Relaxed crystal structures

NaScTe2 (R-3m), relaxed in r2SCAN:
{"group": "R-3m", "cell": {"a": 4.237, "c": 22.331}, "sites": [["Na", "3a", 0, 0, 0], ["Sc", "3b", 0, 0, 0.5], ["Te", "6c", 0, 0, 0.2405]]}

K2NaAs (P63/mmc), relaxed in r2SCAN:
{"group": "P6_3/mmc", "cell": {"a": 5.32, "c": 10.497}, "sites": [["K", "4f", "1/3", "2/3", 0.5857], ["Na", "2b", 0, 0, 0.25], ["As", "2c", "1/3", "2/3", 0.25]]}

CaAl2P2 (P63/mmc), relaxed in r2SCAN:
{"group": "P6_3/mmc", "cell": {"a": 3.83, "c": 16.755}, "sites": [["Ca", "2a", 0, 0, 0], ["Al", "4f", "1/3", "2/3", 0.1728], ["P", "4f", "1/3", "2/3", 0.6132]]}
